Relaxed structures: Im-3m Ta(110) on Cmcm DyCl3(010)

12 cells of Ta(110) on 3 of DyCl3(010), with [1-10] along [10-1]; the film is strained by +4.7% and −0.5% in the plane and −2.4% along its normal. The learned potential PET-MAD placed the film on the substrate, for up to three pairs of terminations. DFT then relaxed up to 6 Å on each side of the interface, with the rest of the substrate held and the rest of the film rigid, and the same atoms of each slab alone.

The interface (Cl72Dy24Ta60), relaxed in r2SCAN+rVV10:
156
Lattice="3.7769 8.4633 0 -11.3307 0 0 0 0 46.08" pbc="T T F"
Cl -9.442 2.116 6.921
Cl -5.665 2.116 6.921
Cl -1.889 2.116 6.921
Cl -7.554 4.809 7.653
Cl -3.777 4.809 7.653
Cl 0 4.809 7.653
Cl -7.553 7.885 7.652
Cl -3.776 7.885 7.652
Cl 0 7.885 7.652
Dy -7.554 2.116 8.766
Dy -3.777 2.116 8.766
Dy 0 2.116 8.766
Dy -5.667 6.348 8.986
Dy -1.89 6.348 8.986
Dy 1.887 6.348 8.986
Cl -9.442 0.564 10.075
Cl -5.665 0.564 10.075
Cl -1.888 0.564 10.075
Cl -9.442 3.667 10.076
Cl -5.665 3.667 10.076
Cl -1.888 3.667 10.076
Cl -7.554 6.349 10.832
Cl -3.777 6.349 10.832
Cl 0 6.349 10.832
Cl -7.554 2.116 12.84
Cl -3.777 2.116 12.84
Cl 0 2.116 12.84
Cl -5.665 4.795 13.568
Cl -1.889 4.795 13.568
Cl 1.889 4.795 13.568
Cl -5.665 7.9 13.568
Cl -1.888 7.9 13.568
Cl 1.889 7.9 13.568
Dy -9.442 2.116 14.695
Dy -5.665 2.116 14.695
Dy -1.889 2.116 14.695
Dy -7.554 6.348 14.856
Dy -3.777 6.348 14.856
Dy 0 6.348 14.856
Cl -7.554 0.564 15.983
Cl -3.777 0.564 15.983
Cl 0 0.564 15.983
Cl -7.554 3.668 15.983
Cl -3.777 3.668 15.983
Cl 0 3.668 15.983
Cl -5.665 6.348 16.712
Cl -1.889 6.348 16.712
Cl 1.889 6.348 16.712
Cl -9.442 2.116 18.739
Cl -5.665 2.116 18.739
Cl -1.889 2.116 18.739
Cl -7.554 4.795 19.468
Cl -3.777 4.795 19.468
Cl 0 4.795 19.468
Cl -7.554 7.9 19.468
Cl -3.777 7.9 19.468
Cl 0 7.9 19.468
Dy -7.554 2.116 20.595
Dy -3.777 2.116 20.595
Dy 0 2.116 20.595
Dy -5.665 6.348 20.756
Dy -1.889 6.348 20.756
Dy 1.889 6.348 20.756
Cl -9.442 0.564 21.883
Cl -5.665 0.564 21.883
Cl -1.889 0.564 21.883
Cl -9.442 3.668 21.883
Cl -5.665 3.668 21.883
Cl -1.889 3.668 21.883
Cl -7.554 6.348 22.611
Cl -3.777 6.348 22.611
Cl 0 6.348 22.611
Cl -7.507 2.115 24.676
Cl -0.071 2.115 24.703
Cl -3.757 2.085 24.785
Cl 1.715 4.721 25.002
Cl -5.505 4.7 25.069
Cl -5.704 7.948 25.115
Cl 1.895 7.942 25.11
Cl -1.877 4.828 25.199
Cl -1.869 7.992 25.242
Dy -7.561 6.166 25.845
Dy -3.805 6.391 26.258
Dy 0.04 6.407 26.351
Dy -9.454 2.207 26.488
Dy -1.878 2.217 26.647
Dy -5.67 2.045 26.664
Cl -7.595 3.828 27.482
Cl -7.717 0.457 27.612
Cl -3.759 3.828 27.674
Cl 0.032 3.96 27.687
Cl -3.65 0.416 27.755
Cl 0.07 0.729 27.83
Cl 2.191 6.459 27.904
Cl -5.876 6.359 28.068
Cl -1.991 6.454 28.276
Ta -7.872 0.888 30.209
Ta 0.222 2.168 30.182
Ta -3.047 3.575 30.25
Ta -6.646 7.902 30.337
Ta -1.044 7.91 30.314
Ta -2.37 0.861 30.361
Ta -8.603 3.546 30.363
Ta -0.482 4.919 30.35
Ta -6.082 5.048 30.422
Ta 2.058 6.42 30.432
Ta -5.451 2.239 30.475
Ta -3.555 6.485 30.477
Ta -6.394 0.115 32.544
Ta -0.74 0.117 32.512
Ta -9.558 1.52 32.501
Ta -1.357 2.923 32.507
Ta 1.142 4.323 32.524
Ta -3.858 1.524 32.575
Ta -7.059 2.939 32.572
Ta -4.5 4.35 32.571
Ta -1.993 5.734 32.552
Ta -7.651 5.762 32.555
Ta -5.149 7.198 32.575
Ta 0.488 7.165 32.552
Ta -7.976 0.82 34.814
Ta -2.311 0.82 34.814
Ta -5.458 2.231 34.814
Ta 0.207 2.231 34.814
Ta -8.606 3.641 34.814
Ta -2.94 3.641 34.814
Ta -6.088 5.052 34.814
Ta -0.422 5.052 34.814
Ta -3.57 6.463 34.814
Ta 2.095 6.463 34.814
Ta -6.717 7.873 34.814
Ta -1.052 7.873 34.814
Ta -6.401 0.119 37.128
Ta -0.736 0.119 37.128
Ta -9.549 1.53 37.128
Ta -3.883 1.53 37.128
Ta -7.031 2.94 37.128
Ta -1.365 2.94 37.128
Ta -4.513 4.351 37.128
Ta 1.153 4.351 37.128
Ta -7.66 5.761 37.128
Ta -1.995 5.761 37.128
Ta -5.142 7.172 37.128
Ta 0.523 7.172 37.128
Ta -7.975 0.829 39.266
Ta -2.309 0.829 39.266
Ta -5.457 2.24 39.266
Ta 0.208 2.24 39.266
Ta -8.604 3.65 39.266
Ta -2.939 3.65 39.266
Ta -6.086 5.061 39.266
Ta -0.421 5.061 39.266
Ta -3.568 6.471 39.266
Ta 2.097 6.471 39.266
Ta -6.716 7.882 39.266
Ta -1.05 7.882 39.266

The strained slab of Im-3m Ta(110) alone (Ta60), relaxed in r2SCAN+rVV10:
60
Lattice="3.7769 8.4633 0 -11.3307 0 0 0 0 22.4" pbc="T T F"
Ta -7.976 0.828 6.772
Ta -2.31 0.828 6.772
Ta -5.457 2.239 6.772
Ta 0.207 2.239 6.772
Ta -8.605 3.649 6.772
Ta -2.94 3.649 6.772
Ta -6.087 5.06 6.772
Ta -0.422 5.06 6.772
Ta -3.569 6.471 6.772
Ta 2.096 6.47 6.772
Ta -6.717 7.881 6.772
Ta -1.051 7.881 6.772
Ta -6.403 0.122 8.937
Ta -0.737 0.122 8.937
Ta -9.55 1.532 8.938
Ta -3.885 1.532 8.938
Ta -7.032 2.943 8.937
Ta -1.367 2.943 8.938
Ta -4.514 4.354 8.937
Ta 1.151 4.354 8.938
Ta -7.662 5.764 8.938
Ta -1.996 5.764 8.938
Ta -5.144 7.175 8.937
Ta 0.522 7.175 8.938
Ta -7.977 0.825 11.2
Ta -2.312 0.825 11.2
Ta -5.459 2.236 11.2
Ta 0.206 2.236 11.2
Ta -8.606 3.646 11.2
Ta -2.941 3.646 11.2
Ta -6.088 5.057 11.2
Ta -0.423 5.057 11.2
Ta -3.57 6.467 11.2
Ta 2.095 6.467 11.2
Ta -6.718 7.878 11.2
Ta -1.053 7.878 11.2
Ta -6.402 0.124 13.514
Ta -0.736 0.124 13.514
Ta -9.549 1.534 13.514
Ta -3.884 1.534 13.514
Ta -7.031 2.945 13.514
Ta -1.366 2.945 13.514
Ta -4.513 4.356 13.514
Ta 1.152 4.356 13.514
Ta -7.661 5.766 13.514
Ta -1.995 5.766 13.514
Ta -5.143 7.177 13.514
Ta 0.523 7.177 13.514
Ta -7.976 0.834 15.652
Ta -2.31 0.834 15.652
Ta -5.458 2.244 15.652
Ta 0.208 2.244 15.652
Ta -8.605 3.655 15.652
Ta -2.94 3.655 15.652
Ta -6.087 5.066 15.652
Ta -0.422 5.066 15.652
Ta -3.569 6.476 15.652
Ta 2.096 6.476 15.652
Ta -6.717 7.887 15.652
Ta -1.051 7.887 15.652
